Relaxed structures: Cmcm TaB(010) on Fm-3m NbC(100)

1 cell of TaB(010) on 1 of NbC(100), with [100] along [011]; the film is strained by +0.4% and −3.3% in the plane and +1.0% along its normal. The learned potential PET-MAD placed the film on the substrate, for up to three pairs of terminations. DFT then relaxed up to 6 Å on each side of the interface, with the rest of the substrate held and the rest of the film rigid, and the same atoms of each slab alone.

The interface (6 B, 6 C, 6 Nb and 6 Ta atoms), relaxed in r2SCAN+rVV10:
24
Lattice="3.1643 0 0 0 3.1643 0 0 0 38.4" pbc="T T F"
C 0.004 0 6.931
Nb 1.586 1.584 7.148
C 1.584 1.581 9.213
Nb 0.002 0 9.268
C 0 0 11.466
Nb 1.582 1.582 11.466
Nb 3.163 0.002 13.665
C 1.581 1.584 13.692
C 0 0 15.93
Nb 1.582 1.582 15.966
Nb 0 0 18.12
C 1.582 1.582 18.136
Ta 1.582 1.582 20.237
B 0 0 21.01
B 0 1.582 22.044
Ta 1.582 0 22.805
Ta 0 1.582 24.631
B 1.582 0 25.383
B 1.582 1.583 26.426
Ta 0.001 0.001 27.17
Ta 1.582 1.582 28.981
B 3.164 0.001 29.75
B 0 1.581 30.712
Ta 1.582 3.163 31.508

The strained slab of Cmcm TaB(010) alone (6 B and 6 Ta atoms), relaxed in r2SCAN+rVV10:
12
Lattice="3.1643 0 0 0 3.1643 0 0 0 25.6" pbc="T T F"
Ta 1.586 1.582 7.147
B 0.003 3.164 7.925
B 0.004 1.582 8.89
Ta 1.586 3.164 9.684
Ta 0.004 1.582 11.545
B 1.586 3.164 12.281
B 1.586 1.582 13.324
Ta 0.004 0 14.068
Ta 1.586 1.581 15.879
B 0.003 0.001 16.648
B 0.004 1.581 17.61
Ta 1.585 3.162 18.406

The interface (6 B, 6 C, 6 Nb and 6 Ta atoms), relaxed in r2SCAN+rVV10:
24
Lattice="3.1643 0 0 0 3.1643 0 0 0 38.4" pbc="T T F"
C 0.004 0 6.781
Nb 1.586 1.584 6.998
Nb 0.002 0 9.118
C 1.584 1.581 9.062
C 0 0 11.315
Nb 1.582 1.582 11.315
C 1.58 1.58 13.555
Nb 3.162 3.162 13.552
Nb 1.581 1.581 15.785
C 3.163 3.164 15.78
Nb 3.162 3.163 18.045
C 1.58 1.581 18.052
Ta 1.581 1.581 20.232
B 3.163 3.163 20.279
Ta 0 0.001 22.487
B 1.582 1.583 23.239
B 1.582 0.001 24.283
Ta 0 1.583 25.037
Ta 1.582 0.001 26.857
B 0.001 1.583 27.583
B 0.001 0.001 28.67
Ta 1.583 1.582 29.361
Ta 0.003 0.001 31.264
B 1.586 1.583 31.656

The strained slab of Cmcm TaB(010) alone (6 B and 6 Ta atoms), relaxed in r2SCAN+rVV10:
12
Lattice="3.1643 0 0 0 3.1643 0 0 0 25.6" pbc="T T F"
B 0.01 0.008 7.003
Ta 1.592 1.59 7.453
Ta 0.01 0.008 9.377
B 1.592 1.59 10.06
B 1.592 0.008 11.163
Ta 0.01 1.59 11.901
Ta 1.592 0.008 13.713
B 0.01 1.589 14.44
B 0.01 0.007 15.526
Ta 1.592 1.589 16.217
Ta 0.012 0.007 18.12
B 1.595 1.589 18.512
